Relaxed point defects in Ag2In2SiS6 (Cc)

Each is one defect in a periodic cell, named by the atoms that it adds and removes. Nearby atoms may have rearranged, and its site needn't be the most stable one. Unless it was free, the lattice is the bulk crystal's, which may come from another functional.

One interstitial Zn atom (Ag12In12S36Si6Zn, charge +2), loosely relaxed in r2SCAN:
67
Lattice="4.0607 0 -11.5313 -12.2471 0 -0.0029 -6.1235 10.8132 -0.0015" pbc="T T T"
In -3.948 0.467 -11.48
Ag -8.161 7.835 -11.494
Ag -1.903 4.261 -11.448
S -5.902 1.853 -10.839
S 0.327 5.477 -10.762
S -5.938 9.056 -10.85
S 2.315 1.868 -10.28
S -3.812 5.545 -10.268
S -9.912 9.173 -10.177
Ag -0.187 1.455 -9.818
Ag -6.303 5.144 -9.831
Ag -12.41 8.892 -9.76
Si -5.787 1.708 -8.732
Si -11.906 5.255 -8.664
Si -5.813 8.917 -8.742
In -9.032 2.768 -8.194
In -3.055 6.532 -8.15
S -3.757 8.97 -8.203
S -3.769 1.707 -8.107
S -0.814 3.577 -8.116
S -6.916 7.22 -8.105
S -6.944 0.066 -8.044
S -9.871 5.265 -8.004
S -12.852 7.049 -7.956
In -9.115 10.096 -8.004
S -6.68 3.467 -7.91
S -6.685 10.648 -7.855
S -3.925 5.527 -6.049
S -10.102 9.012 -6.017
S -9.877 2.18 -5.919
In -0.025 2.892 -5.864
Ag -4.061 3.014 -5.81
In -6.041 6.862 -5.813
Ag -4.069 9.54 -5.782
In -12.007 10.546 -5.796
Zn -9.757 4.752 -5.73
Ag -12.676 7.003 -5.382
S -1.936 1.631 -5.059
S -7.661 5.128 -4.952
S -13.968 9.132 -5.018
S -11.7 4.998 -4.485
S -5.777 1.738 -4.372
S -5.949 8.861 -4.342
Ag -8.546 9.295 -4.084
Ag -8.289 1.913 -3.864
Ag -2.644 5.639 -3.934
Si -1.703 1.854 -2.955
Si -13.924 9.163 -2.88
Si -7.773 5.47 -2.836
S -11.9 1.806 -2.434
S -8.932 7.161 -2.359
S -2.771 3.578 -2.339
S -5.743 5.479 -2.263
S -11.905 9.104 -2.298
In -5.002 0.698 -2.24
In -11.095 4.175 -2.151
In -5.034 7.912 -2.216
S -15.093 10.791 -2.236
S -2.584 0.129 -2.075
S -14.834 7.387 -2.119
S -8.666 3.719 -2.022
S -5.884 1.745 -0.175
S -12.044 5.315 -0.191
Ag -12.12 0.608 -0.059
In -8.083 7.661 -0.05
S -5.915 8.906 -0.137
In -14.159 4.001 -0.029

One interstitial Zn atom (Ag12In12S36Si6Zn), loosely relaxed in r2SCAN:
67
Lattice="4.0607 0 -11.5313 -12.2471 0 -0.0029 -6.1235 10.8132 -0.0015" pbc="T T T"
In -3.992 0.488 -11.48
Ag -1.986 4.219 -11.5
In -3.922 7.555 -11.525
Ag -8.01 8.023 -11.507
S -5.931 1.857 -10.768
S 0.158 5.611 -10.8
S -5.722 9.084 -10.709
S -9.936 2.3 -10.184
S -3.835 5.471 -10.181
S -9.871 9.194 -10.176
Ag -12.357 8.543 -9.999
Ag -6.363 5.106 -9.679
Ag -0.092 1.632 -9.634
In -3.016 10.511 -9.197
Si -11.921 5.391 -8.685
Si -5.805 1.746 -8.645
Si -5.931 8.789 -8.615
S -3.751 1.829 -8.11
Zn -9.174 3.11 -8.108
S -0.909 3.759 -8.056
S -9.935 5.354 -8.072
S -7.155 7.176 -8.088
In -2.905 6.147 -7.976
In -9.201 10.202 -7.989
S -12.7 10.682 -7.991
S -12.873 7.127 -7.865
S -6.724 10.626 -7.866
S -6.85 3.378 -7.832
S -4.08 8.505 -7.573
S -9.987 2.019 -6.175
S -3.898 5.36 -5.857
In -5.938 6.852 -5.867
S -9.923 9.126 -5.86
In 0.141 3.234 -5.798
Ag -10.102 6.585 -5.759
Ag -4.059 2.853 -5.685
In -12.064 10.349 -5.569
Ag -4.048 10.442 -5.531
S -7.864 5.438 -5.065
S -1.764 1.803 -5.047
S -14.094 9.045 -5.013
S -11.936 5.328 -4.447
S -5.8 8.899 -4.399
S -5.864 1.694 -4.344
Ag -8.412 2.241 -4.237
Ag -2.19 5.757 -4.02
Ag -8.275 9.333 -3.922
Si -7.796 5.553 -2.963
Si -1.685 2.016 -2.939
Si -13.941 9.195 -2.897
S -11.891 1.975 -2.379
S -11.885 9.146 -2.361
S -8.886 0.086 -2.27
S -2.791 3.705 -2.308
In -11.13 4.397 -2.286
S -5.791 5.484 -2.293
S -8.914 7.23 -2.281
In -5.004 7.873 -2.302
In -5.032 0.765 -2.192
S -8.715 3.793 -2.172
S -2.585 0.275 -2.072
S -14.814 7.433 -2.066
S -11.952 5.472 -0.203
S -5.907 8.969 -0.243
Ag -12.227 0.841 -0.096
S -5.872 1.714 -0.069
In -14.162 4.332 -0.032

One interstitial Zn atom (Ag12In12S36Si6Zn, charge +1, atomic moments summing to 0.7 μB), loosely relaxed in r2SCAN:
67
Lattice="4.0607 0 -11.5313 -12.2471 0 -0.0029 -6.1235 10.8132 -0.0015" pbc="T T T"
In -4.006 0.488 -11.497
In -10.066 4.222 -11.517
Ag -1.987 4.244 -11.513
In -3.978 7.557 -11.525
Ag -8.021 7.989 -11.531
S -5.958 1.858 -10.78
S 0.197 5.536 -10.798
S -5.753 9.138 -10.75
S -3.818 5.49 -10.172
S -9.856 9.201 -10.187
Ag -12.291 8.445 -10.078
S 2.273 2.169 -10.032
Ag -6.34 5.071 -9.706
Ag -0.22 1.659 -9.632
In -2.795 10.514 -9.287
Si -5.824 1.769 -8.658
Si -11.893 5.384 -8.676
Si -5.873 8.878 -8.65
S -3.784 1.815 -8.093
S -9.894 5.362 -8.093
S -6.969 7.185 -8.079
Zn -9.174 3.115 -8.008
S -0.911 3.783 -8.028
In -2.858 6.183 -7.992
In -9.189 10.201 -8
S -12.756 10.697 -8.011
S -12.823 7.149 -7.887
S -6.849 3.395 -7.823
S -3.895 8.74 -7.806
S -6.722 10.653 -7.835
S -9.991 2.022 -6.109
S -3.874 5.471 -5.863
S -9.951 9.113 -5.894
In 0.127 3.232 -5.771
Ag -10.135 6.576 -5.769
In -6.01 6.787 -5.788
Ag -4.077 2.953 -5.691
In -12.084 10.328 -5.535
Ag -4.048 10.43 -5.511
S -1.807 1.826 -5.054
S -7.917 5.388 -5.046
S -14.117 9.025 -5.015
S -5.854 1.697 -4.362
S -11.946 5.327 -4.422
S -5.814 8.888 -4.432
Ag -8.397 2.213 -4.169
Ag -2.195 5.735 -3.962
Ag -8.304 9.336 -3.962
Si -1.708 1.999 -2.947
Si -7.818 5.543 -2.939
Si -13.962 9.19 -2.897
S -11.907 1.961 -2.396
S -11.901 9.146 -2.377
S -8.919 0.08 -2.279
S -2.8 3.677 -2.26
In -11.129 4.391 -2.271
S -5.798 5.5 -2.31
S -8.931 7.233 -2.29
In -5.01 7.888 -2.319
In -5.039 0.764 -2.198
S -2.591 0.251 -2.083
S -8.718 3.79 -2.119
S -14.831 7.439 -2.039
Ag -12.254 0.831 -0.156
S -11.964 5.429 -0.171
S -5.928 8.949 -0.214
S -5.901 1.736 -0.095

One interstitial Fe atom (Ag12FeIn12S36Si6, charge +2, atomic moments summing to 3.7 μB), loosely relaxed in r2SCAN:
67
Lattice="4.0607 0 -11.5313 -12.2471 0 -0.0029 -6.1235 10.8132 -0.0015" pbc="T T T"
In -4.021 0.438 -11.482
Ag -8.137 0.671 -11.515
Ag -8.197 7.742 -11.508
S -5.932 1.869 -10.772
S 0.171 5.462 -10.807
S -5.992 9.016 -10.82
S -3.812 5.622 -10.161
S -9.923 9.152 -10.167
S 2.357 1.938 -10.013
Ag -0.379 1.682 -9.751
Ag -6.292 5.097 -9.797
Ag -12.442 8.779 -9.804
Si -5.8 1.704 -8.663
Si -11.956 5.361 -8.697
Si -5.89 8.823 -8.725
Fe 1.659 0.558 -8.142
S -3.763 1.758 -8.083
S -9.929 5.48 -8.094
S -3.848 9.057 -8.138
S -6.893 0.015 -8.012
In -9.005 3.203 -7.973
S -0.862 3.696 -8.049
In -2.949 6.455 -8.009
S -6.919 7.142 -8.026
In -9.288 10.149 -8.002
S -12.824 7.119 -7.856
S -6.741 10.61 -7.893
S -6.595 3.485 -7.775
S -10.115 1.79 -6.186
S -3.851 5.584 -5.888
S -9.991 9.119 -5.887
Ag -3.983 3.071 -5.755
In 0.013 3.172 -5.753
Ag -10.169 6.615 -5.682
In -6.061 6.746 -5.689
In -12.135 10.401 -5.698
Ag -3.979 9.972 -5.611
S -1.84 1.71 -5.022
S -7.985 5.325 -5.017
S -14.005 8.936 -5.002
S -5.712 1.666 -4.381
S -11.939 5.225 -4.416
S -5.865 8.859 -4.382
Ag -8.362 9.317 -3.956
Ag -2.188 5.664 -3.938
Ag -7.91 1.99 -3.322
Si -1.696 1.892 -2.905
Si -7.846 5.554 -2.908
Si -13.95 9.108 -2.882
S -5.804 5.494 -2.358
S -11.909 1.852 -2.335
S -2.844 3.57 -2.299
S -8.955 7.251 -2.31
S -11.93 9.083 -2.279
S -15.128 10.764 -2.251
In -4.979 0.652 -2.211
In -11.195 4.259 -2.244
In -5.037 7.899 -2.23
S -2.557 0.165 -1.997
S -14.853 7.369 -2.046
S -8.755 3.875 -1.947
S -5.964 1.755 -0.203
S -5.922 8.95 -0.157
S -12.071 5.232 -0.118
In -14.254 4.051 -0.018
Ag -6.125 4.297 -0.003
In -8.068 7.689 -0.016

One interstitial Fe atom (Ag12FeIn12S36Si6, charge +4, atomic moments summing to 3.8 μB), loosely relaxed in r2SCAN:
67
Lattice="4.0607 0 -11.5313 -12.2471 0 -0.0029 -6.1235 10.8132 -0.0015" pbc="T T T"
Ag -1.887 4.32 -11.518
S -8.088 5.424 -11.483
In -3.977 7.601 -11.489
S -6.16 1.929 -10.787
S 0.251 5.555 -10.779
S -5.868 9.088 -10.835
S 2.258 1.922 -10.2
S -3.769 5.486 -10.191
S -9.869 8.567 -9.832
Ag -6.217 4.918 -9.737
Ag -12.483 8.639 -9.726
Ag -0.211 1.487 -9.631
Fe -8.697 6.676 -9.431
Si -5.8 1.612 -8.698
Si -12.003 5.31 -8.686
Si -5.795 8.886 -8.739
S -3.741 1.658 -8.262
S -0.748 3.568 -8.057
S -6.817 7.062 -8.113
S -3.812 8.861 -8.056
S -13.002 10.708 -8.114
In -9.098 2.737 -8.044
S -9.915 5.281 -8.023
In -3.047 6.453 -8.005
In -9.193 10.078 -7.94
S -6.696 3.323 -7.753
S -6.748 10.536 -7.812
S -12.86 7.001 -7.749
S -10.045 1.874 -5.941
Ag -4.019 2.845 -5.853
S -3.861 5.385 -5.913
S -10.013 9.136 -5.801
In 0.084 3.17 -5.7
Ag -4.115 10.169 -5.746
In -12.203 10.325 -5.748
In -5.99 6.584 -5.585
Ag -10.192 6.652 -5.635
S -1.819 1.73 -5.041
S -8.035 5.293 -5.029
S -14.154 8.946 -5.047
S -5.85 1.659 -4.476
S -5.892 8.793 -4.454
S -11.988 5.308 -4.392
Ag -8.314 2.148 -4.115
Ag -2.239 5.82 -3.953
Ag -8.337 9.268 -3.835
Si -1.742 1.977 -2.939
Si -7.852 5.509 -2.913
Si -14.021 9.211 -2.942
S -9.054 0.122 -2.453
S -2.846 3.701 -2.355
S -5.82 5.468 -2.383
S -11.979 9.169 -2.385
In -5.043 0.754 -2.315
S -8.998 7.157 -2.255
In -5.092 7.913 -2.265
S -11.987 1.999 -2.249
In -11.261 4.394 -2.212
S -8.829 3.75 -2.086
S -2.63 0.252 -2.04
S -14.897 7.488 -2.036
In -8.21 1.466 -0.532
S -5.851 1.784 -0.176
Ag -12.194 8.194 -0.089
S -5.912 8.877 -0.141
Ag -12.36 0.521 -0.038
In -14.285 3.981 -0.022

One interstitial Fe atom (Ag12FeIn12S36Si6, atomic moments summing to 3.7 μB), loosely relaxed in r2SCAN:
67
Lattice="4.0607 0 -11.5313 -12.2471 0 -0.0029 -6.1235 10.8132 -0.0015" pbc="T T T"
In -4.042 0.474 -11.475
Ag -8.344 0.594 -11.523
Ag -1.987 4.301 -11.476
In -4.006 7.608 -11.511
Ag -8.04 8.189 -11.497
S -6.047 1.751 -10.79
S 0.223 5.563 -10.763
S -5.797 9.142 -10.719
S -9.959 9.174 -10.161
S -3.821 5.549 -10.146
Ag -12.35 8.281 -10.075
Ag -6.389 5.094 -9.985
S 2.206 1.059 -9.732
Ag -0.291 1.576 -9.662
In -9.052 3.312 -9.214
Si -5.927 1.708 -8.674
Si -12.038 5.275 -8.663
Si -5.878 8.892 -8.613
S -3.911 1.713 -8.052
S -1.012 3.613 -8.122
S -6.915 7.132 -8.092
S -6.857 3.477 -7.986
In -3.017 6.461 -7.977
In -9.255 10.123 -7.988
S -13.083 10.776 -7.939
Fe -9.309 0.346 -7.758
S -12.868 7.059 -7.821
S -3.897 8.885 -7.801
S -6.834 10.592 -7.759
S -10.168 5.051 -7.719
S -9.922 1.765 -5.986
In 0.25 3.169 -5.964
S -3.903 5.472 -5.888
S -10.053 9.147 -5.863
In -6.056 6.724 -5.768
Ag -3.973 2.937 -5.691
Ag -10.191 6.698 -5.565
In -12.184 10.399 -5.606
Ag -4.181 10.252 -5.264
S -1.72 1.826 -5.033
S -7.987 5.359 -5.04
S -14.112 8.968 -4.988
S -11.964 5.209 -4.498
S -5.847 1.736 -4.381
S -5.932 8.773 -4.346
Ag -8.39 2.086 -4.032
Ag -2.186 5.673 -4
Ag -8.4 9.346 -3.942
Si -1.695 2.017 -2.925
Si -7.826 5.506 -2.931
Si -13.966 9.146 -2.881
S -11.907 9.168 -2.379
S -8.951 0.017 -2.252
S -2.828 3.687 -2.271
In -11.123 4.352 -2.341
S -5.797 5.399 -2.343
S -8.917 7.207 -2.289
In -5.064 0.786 -2.216
S -11.963 1.964 -2.193
In -5.045 7.793 -2.246
S -2.632 0.267 -2.096
S -8.724 3.76 -2.101
S -14.839 7.382 -2.057
S -11.866 5.711 -0.44
S -5.928 8.883 -0.206
S -5.961 1.752 -0.112
In -13.996 4.296 -0.073

One interstitial Fe atom (Ag12FeIn12S36Si6, charge -2, atomic moments summing to 2.1 μB), relaxed in r2SCAN:
67
Lattice="4.0607 0 -11.5313 -12.2471 0 -0.0029 -6.1235 10.8132 -0.0015" pbc="T T T"
In -10.098 3.978 -11.506
In -3.957 7.646 -11.525
Ag -8.204 8.392 -11.498
S -8.217 5.581 -11.3
In -3.897 0.303 -11.249
S -5.961 2.02 -10.78
S 0.22 5.397 -10.782
S -5.819 9.121 -10.804
S 2.312 1.865 -10.182
S -3.813 5.548 -10.188
Ag -6.252 4.655 -10.083
Ag -0.24 1.413 -9.884
Ag -12.411 8.69 -9.816
S -9.915 8.212 -9.68
Fe -8.665 6.465 -9.175
Si -5.841 1.761 -8.693
Si -12.003 5.204 -8.688
Si -5.794 8.904 -8.697
In -9.271 10.199 -8.347
S -0.8 3.483 -8.086
S -6.68 7.049 -8.119
S -3.779 8.952 -8.051
S -13.002 10.8 -8.127
S -3.847 1.836 -7.997
In -9.147 2.701 -7.986
In -3.081 6.515 -8.005
S -9.993 5.109 -7.892
S -12.881 6.959 -7.851
S -6.791 10.586 -7.888
S -6.781 3.42 -7.743
S -9.967 9.235 -6.004
S -10.024 1.799 -5.853
S -3.873 5.531 -5.867
In 0.103 3.135 -5.753
In -12.12 10.416 -5.793
Ag -4.076 3.028 -5.677
Ag -10.299 6.788 -5.723
In -6.045 6.768 -5.688
Ag -4.049 10.13 -5.666
S -8.034 5.442 -5.064
S -1.851 1.774 -5.044
S -14.021 8.997 -5.046
S -11.936 5.249 -4.537
S -5.88 1.69 -4.44
S -5.88 8.906 -4.412
Ag -2.12 5.678 -3.995
Ag -8.406 9.316 -4.037
Ag -8.395 1.997 -3.874
Si -1.666 1.892 -2.934
Si -7.833 5.528 -2.949
Si -13.987 9.191 -2.923
S -11.891 1.806 -2.417
S -5.771 5.566 -2.432
S -11.937 9.157 -2.351
In -5.054 0.792 -2.271
S -2.753 3.609 -2.298
S -8.912 7.234 -2.284
In -5.002 7.981 -2.276
S -8.986 0 -2.241
S -2.636 0.179 -2.111
S -8.644 3.794 -2.081
In -11.213 4.403 -2.129
S -14.843 7.392 -2.133
S -5.838 1.894 -0.261
S -5.883 8.953 -0.169
Ag -6.086 4.367 -0.081
Ag -12.118 0.714 -0.048

One interstitial Fe atom (Ag12FeIn12S36Si6, charge -4, atomic moments summing to 3.6 μB), relaxed in r2SCAN:
67
Lattice="4.0607 0 -11.5313 -12.2471 0 -0.0029 -6.1235 10.8132 -0.0015" pbc="T T T"
In -4.077 0.425 -11.493
Ag -1.841 4.26 -11.39
In -4.015 7.689 -11.39
Ag -8.44 7.875 -11.405
In -10.015 3.789 -11.239
S -5.827 2.04 -10.775
S 0.32 5.54 -10.801
S -6.074 8.869 -10.682
Ag -0.016 1.055 -10.293
S -3.825 5.484 -10.26
S -10.244 9.165 -10.293
S 2.398 0.514 -10.217
Ag -12.701 8.794 -9.923
Ag -6.351 5.22 -9.849
Si -11.974 5.477 -8.683
Si -5.839 1.893 -8.636
In -9.276 3.052 -8.572
Si -5.666 8.898 -8.567
S -1.083 3.933 -8.076
S -3.655 8.542 -8.074
S -6.978 0.153 -8.033
Fe -9.636 0.535 -8.017
S -3.869 1.893 -8.045
In -2.85 6.04 -8.007
In -8.823 10.103 -8.047
S -6.844 3.611 -7.921
S -12.872 7.238 -7.918
S -6.951 7.319 -7.934
S 0.189 0.008 -7.75
S -10.058 5.417 -7.828
S -9.69 1.686 -5.99
In 0.272 3.117 -5.854
S -3.919 5.438 -5.812
S -10.13 9.149 -5.812
Ag -4.112 2.929 -5.697
In -6.043 6.711 -5.727
In -12.19 10.418 -5.748
Ag -10.309 6.71 -5.545
Ag -4.135 10.099 -5.483
S -1.891 1.809 -5.041
S -8.023 5.394 -4.982
S -14.079 8.948 -5.016
S -5.873 1.681 -4.351
S -12.065 5.342 -4.367
S -5.911 8.766 -4.321
Ag -8.354 2.147 -3.963
Ag -8.407 9.326 -4.041
Ag -2.295 5.524 -3.856
Si -1.773 1.949 -2.959
Si -7.883 5.527 -2.876
Si -14.009 9.155 -2.914
S -11.943 1.958 -2.47
S -8.993 0.038 -2.308
In -5.041 0.677 -2.259
In -11.241 4.427 -2.273
S -5.844 5.377 -2.317
S -8.929 7.227 -2.211
In -5.098 7.776 -2.176
S -11.999 9.113 -2.246
S -2.62 0.17 -2.098
S -2.84 3.572 -2.131
S -8.82 3.787 -2.078
S -14.897 7.397 -2.094
S -6.05 9.023 -0.312
S -5.962 1.716 -0.187
S -12.052 5.445 -0.216
Ag -12.157 1.412 -0.046

One interstitial Fe atom (Ag12FeIn12S36Si6, charge -3, atomic moments summing to 2.8 μB), relaxed in r2SCAN:
67
Lattice="4.0607 0 -11.5313 -12.2471 0 -0.0029 -6.1235 10.8132 -0.0015" pbc="T T T"
In -3.996 7.633 -11.507
Ag -8.295 8.512 -11.38
In -3.854 0.251 -11.343
S -8.062 5.917 -10.954
S -6 1.946 -10.817
S 0.433 5.411 -10.831
S -5.82 9.141 -10.757
Ag -6.103 4.528 -10.402
S 2.368 1.984 -10.273
S -3.737 5.535 -10.196
Ag -0.15 1.49 -9.962
Ag -12.499 8.728 -9.807
S -10.008 8.405 -9.456
Fe -8.729 6.654 -8.945
Si -11.953 5.206 -8.754
Si -5.865 1.749 -8.725
Si -5.771 8.93 -8.651
S -3.841 1.818 -8.093
In -9.118 2.758 -8.068
S -0.795 3.502 -8.15
In -9.215 10.22 -8.055
S -13.016 10.811 -8.083
In -3.076 6.5 -7.992
S -6.68 7.118 -8.012
S -3.744 8.952 -8.045
S -12.88 6.938 -7.897
S -6.738 10.661 -7.897
S -6.742 3.445 -7.798
S -10.021 5.135 -7.798
S -10.031 1.793 -5.963
S -3.855 5.517 -5.852
In 0.075 3.104 -5.804
S -9.99 9.227 -5.825
Ag -4.123 3.015 -5.735
Ag -3.992 10.126 -5.657
In -12.156 10.422 -5.748
Ag -10.385 6.771 -5.636
In -6.018 6.754 -5.615
S -1.92 1.731 -5.172
S -8.048 5.458 -5.054
S -13.988 8.904 -5.065
S -5.94 1.721 -4.458
S -11.939 5.144 -4.472
S -5.839 8.908 -4.387
Ag -8.475 1.974 -3.921
Ag -2.127 5.527 -3.914
Ag -8.341 9.191 -3.922
Si -1.741 1.786 -3.053
Si -7.897 5.495 -2.934
Si -14 9.165 -2.946
S -11.958 1.515 -2.663
S -2.822 3.482 -2.353
S -5.824 5.586 -2.433
S -15.213 10.75 -2.357
In -5.09 0.883 -2.268
S -11.98 9.227 -2.303
S -8.975 7.193 -2.243
In -4.978 7.998 -2.246
S -2.725 0.131 -2.145
S -8.723 3.755 -2.109
S -14.831 7.358 -2.137
In -11.389 4.11 -2.042
S -5.846 1.993 -0.265
Ag -12.191 0.747 -0.192
In -13.734 4.127 -0.189
S -5.926 8.957 -0.172
Ag -5.882 4.487 -0.051

One interstitial Fe atom (Ag12FeIn12S36Si6, charge -1, atomic moments summing to 2.9 μB), loosely relaxed in r2SCAN:
67
Lattice="4.0607 0 -11.5313 -12.2471 0 -0.0029 -6.1235 10.8132 -0.0015" pbc="T T T"
In -4.036 0.474 -11.456
Ag -8.414 0.649 -11.507
Ag -1.962 4.288 -11.477
In -3.997 7.6 -11.506
Ag -8.038 8.183 -11.498
S -6.051 1.734 -10.791
S 0.211 5.585 -10.774
S -5.783 9.134 -10.719
S -3.837 5.512 -10.181
S -9.956 9.165 -10.156
Ag -12.373 8.314 -10.067
Ag -6.408 5.075 -9.993
Ag -0.227 1.612 -9.654
S 2.227 1.026 -9.642
In -9.089 3.248 -9.137
Si -5.931 1.685 -8.672
Si -12.015 5.311 -8.668
Si -5.893 8.858 -8.617
S -3.905 1.703 -8.059
S -0.973 3.641 -8.106
S -6.993 7.128 -8.116
S -6.842 3.466 -7.991
In -3.019 6.398 -7.997
In -9.251 10.108 -7.972
S -13.063 10.745 -7.937
S -10.111 5.175 -7.802
S -12.887 7.075 -7.828
S -6.831 10.581 -7.778
Fe -9.266 0.131 -7.704
S -3.966 8.769 -7.711
S -9.821 1.841 -6.135
In 0.279 3.086 -5.936
S -3.918 5.43 -5.89
In -6.01 6.799 -5.821
S -10.035 9.133 -5.834
Ag -4.009 2.912 -5.684
Ag -10.203 6.67 -5.569
In -12.173 10.402 -5.618
Ag -4.207 10.443 -5.172
S -7.946 5.417 -5.062
S -1.75 1.802 -5.026
S -14.143 9.015 -4.998
S -11.983 5.194 -4.517
S -5.865 1.73 -4.359
S -5.888 8.828 -4.346
Ag -8.435 2.087 -4.084
Ag -2.2 5.671 -4.005
Ag -8.362 9.372 -3.939
Si -7.819 5.526 -2.956
Si -1.713 2.018 -2.924
Si -13.969 9.161 -2.896
In -11.132 4.366 -2.354
S -11.911 9.17 -2.385
S -2.839 3.692 -2.277
S -5.799 5.42 -2.338
S -8.908 7.22 -2.293
S -8.944 0.03 -2.239
In -5.068 0.789 -2.204
S -11.972 1.971 -2.205
In -5.044 7.814 -2.245
S -2.637 0.27 -2.073
S -8.726 3.77 -2.148
S -14.838 7.394 -2.072
S -11.884 5.701 -0.444
S -5.939 8.911 -0.213
S -5.946 1.74 -0.087
In -14.008 4.235 -0.032

One interstitial Fe atom (Ag12FeIn12S36Si6, charge +1, atomic moments summing to 2.9 μB), loosely relaxed in r2SCAN:
67
Lattice="4.0607 0 -11.5313 -12.2471 0 -0.0029 -6.1235 10.8132 -0.0015" pbc="T T T"
In -4.033 0.454 -11.475
Ag -2.035 4.259 -11.522
Ag -8.171 7.805 -11.514
In -10.136 3.939 -11.442
S -5.958 1.86 -10.768
S 0.203 5.408 -10.782
S -5.972 9.089 -10.815
S -3.771 5.635 -10.179
S -9.962 9.14 -10.186
S 2.333 1.79 -10.066
Ag -12.379 8.366 -10.075
Ag -6.258 5.131 -9.924
Ag -0.21 1.501 -9.754
Si -5.817 1.762 -8.653
Si -11.963 5.299 -8.668
Si -5.871 8.955 -8.702
S -9.921 5.477 -8.083
S -6.813 7.18 -8.083
S -3.806 9.115 -8.133
S -7.034 0.132 -7.965
Fe -9.412 0.693 -7.97
S -3.808 1.683 -8.037
S -0.749 3.577 -8.038
In -3.011 6.606 -8.023
In -9.238 10.079 -8.013
In -8.963 3.23 -7.945
S -12.828 7.09 -7.876
S -6.522 3.601 -7.837
S -6.812 10.638 -7.819
S -9.987 1.784 -5.94
S -3.852 5.596 -5.915
S -10.104 9.093 -5.919
Ag -4.066 3.068 -5.726
In 0.092 3.094 -5.725
In -6.062 6.748 -5.731
In -12.202 10.422 -5.668
Ag -10.237 6.594 -5.646
Ag -4.133 10.041 -5.624
S -7.998 5.351 -5.053
S -1.886 1.766 -5.025
S -14.101 8.965 -5.011
S -5.834 1.7 -4.358
S -11.979 5.198 -4.403
S -5.946 8.837 -4.386
Ag -8.459 9.295 -4.003
Ag -8.357 1.991 -3.929
Ag -2.23 5.631 -3.933
Si -1.744 1.89 -2.91
Si -7.876 5.499 -2.931
Si -13.998 9.123 -2.891
S -11.947 1.834 -2.36
S -5.838 5.439 -2.359
S -8.997 7.188 -2.312
In -5.082 7.847 -2.275
S -11.965 9.09 -2.317
In -5.068 0.69 -2.206
S -2.834 3.568 -2.222
In -11.199 4.247 -2.24
S -15.112 10.804 -2.247
S -2.639 0.148 -2.062
S -8.763 3.757 -2.08
S -14.893 7.37 -2.066
S -12.08 5.272 -0.153
S -5.95 8.926 -0.213
S -5.95 1.725 -0.124
Ag -12.2 0.639 -0.027
In -8.113 7.683 -0.03

One interstitial Fe atom (Ag12FeIn12S36Si6, charge +3, atomic moments summing to 4.5 μB), loosely relaxed in r2SCAN:
67
Lattice="4.0607 0 -11.5313 -12.2471 0 -0.0029 -6.1235 10.8132 -0.0015" pbc="T T T"
Ag -1.89 4.342 -11.51
S -8.095 5.424 -11.474
In -3.966 7.576 -11.505
S -6.146 1.903 -10.791
S 0.273 5.545 -10.774
S -5.816 9.096 -10.815
S 2.265 1.915 -10.172
S -3.767 5.487 -10.167
S -9.875 8.571 -9.817
Ag -0.227 1.491 -9.664
Ag -6.236 4.959 -9.741
Ag -12.492 8.661 -9.724
Fe -8.683 6.676 -9.444
Si -5.79 1.627 -8.702
Si -11.984 5.315 -8.681
Si -5.778 8.896 -8.717
S -3.728 1.665 -8.263
S -6.824 7.091 -8.094
S -12.992 10.732 -8.098
In -9.075 2.748 -8.031
S -0.73 3.58 -8.044
S -9.896 5.29 -8.018
In -3.023 6.464 -7.991
S -3.808 8.865 -8.004
In -9.177 10.084 -7.93
S -6.678 3.341 -7.758
S -6.735 10.555 -7.813
S -12.839 7.007 -7.747
S -10.043 1.89 -5.94
Ag -3.983 2.834 -5.853
S -3.865 5.378 -5.92
S -10.012 9.152 -5.799
In 0.092 3.199 -5.684
Ag -4.074 10.192 -5.68
In -12.192 10.369 -5.734
In -5.974 6.614 -5.571
Ag -10.192 6.665 -5.627
S -1.781 1.733 -5.022
S -8.013 5.326 -5.024
S -14.097 8.959 -5.036
S -5.829 1.692 -4.459
S -11.982 5.326 -4.369
S -5.872 8.813 -4.427
Ag -8.311 2.097 -4.13
Ag -2.255 5.794 -3.997
Ag -8.334 9.255 -3.859
Si -1.729 1.97 -2.918
Si -7.84 5.511 -2.909
Si -14.004 9.206 -2.931
S -9.083 0.076 -2.42
S -5.808 5.481 -2.369
S -11.965 9.2 -2.35
In -4.999 0.784 -2.31
S -2.869 3.66 -2.327
In -5.038 7.921 -2.254
S -11.98 2.023 -2.214
In -11.225 4.415 -2.199
S -9.022 7.129 -2.238
S -8.802 3.737 -2.1
S -2.598 0.224 -2.04
S -14.854 7.457 -2.047
In -8.207 1.424 -0.548
S -5.852 1.802 -0.179
S -5.906 8.869 -0.139
Ag -12.367 0.511 -0.022
In -14.277 3.953 -0.02
Ag -12.183 8.325 -0.028
